Relaxed point defects in SrBa3Hf4O12 (Im-3m)

Each is one defect in a periodic cell, named by the atoms that it adds and removes. Nearby atoms may have rearranged, and its site needn't be the most stable one. Unless it was free, the lattice is the bulk crystal's, which may come from another functional.

One O vacancy (Ba12Hf16O47Sr4), relaxed in r2SCAN:
79
Lattice="8.3249 8.3249 0 0 -8.3249 8.3249 8.3249 0 -8.3249" pbc="T T T"
Sr 8.325 0.006 -8.319
O 6.329 0.005 -6.265
O 10.321 0.005 -6.265
Hf 10.405 2.079 -6.246
O 10.452 4.153 -6.229
O 14.491 4.161 -6.225
Hf 14.57 6.244 -6.244
O 12.487 6.279 -6.111
O 6.353 -2.088 -4.163
O 10.297 -2.088 -4.163
Ba 4.162 -0.003 -4.156
Ba 8.325 -0.009 -4.159
Ba 12.488 -0.003 -4.156
O 10.452 2.096 -4.172
O 14.491 2.1 -4.164
Ba 8.325 4.159 -4.166
Sr 12.495 4.164 -4.161
O 12.487 6.098 -2.227
O 6.353 -4.163 -2.088
O 10.297 -4.163 -2.088
Hf 6.245 -2.08 -2.08
Hf 10.405 -2.08 -2.08
O 2.199 -0.001 -2.081
O 6.121 -0.001 -2.079
O 10.529 -0.001 -2.079
O 14.451 -0.001 -2.081
O 8.325 1.947 -2.102
Hf 6.246 2.08 -2.082
Hf 10.404 2.08 -2.082
Hf 14.57 2.081 -2.081
O 6.351 4.162 -2.083
O 10.299 4.162 -2.083
Hf 10.404 6.243 -2.082
O 12.487 2.214 -2.046
O 8.325 -1.93 -1.93
O 8.325 6.391 -1.934
O 6.329 -6.265 0.005
O 10.321 -6.265 0.005
Ba 4.162 -4.156 -0.003
Ba 8.325 -4.159 -0.009
Ba 12.488 -4.156 -0.003
O 2.199 -2.081 -0.001
O 6.121 -2.079 -0.001
O 10.529 -2.079 -0.001
O 14.451 -2.081 -0.001
Ba 4.162 0.005 0.005
Sr 8.325 0.008 0.008
Ba 12.487 0.005 0.005
O 6.312 2.062 0
O 10.338 2.062 0
Ba 8.325 4.16 -0.007
O 8.325 -2.102 1.947
O 4.155 2.027 2.027
O 12.495 2.027 2.027
O 8.325 6.19 1.952
Hf 6.245 -6.246 2.079
O 2.159 -4.164 2.1
O 6.198 -4.172 2.096
Hf 2.08 -2.081 2.081
Hf 6.246 -2.082 2.08
Hf 10.404 -2.082 2.08
O 6.312 0 2.062
O 10.338 0 2.062
Hf 6.244 2.081 2.081
O 8.325 2.133 2.133
Hf 10.405 2.081 2.081
O 4.163 -2.046 2.214
O 2.159 -6.225 4.161
O 6.198 -6.229 4.153
Sr 4.154 -4.161 4.164
O 6.351 -2.083 4.162
O 10.299 -2.083 4.162
Ba 8.325 -0.007 4.16
Ba 8.325 4.156 4.156
O 4.163 -2.227 6.098
Hf 2.08 -6.244 6.244
Hf 6.245 -2.082 6.243
O 8.325 1.952 6.19
O 4.163 -6.111 6.279
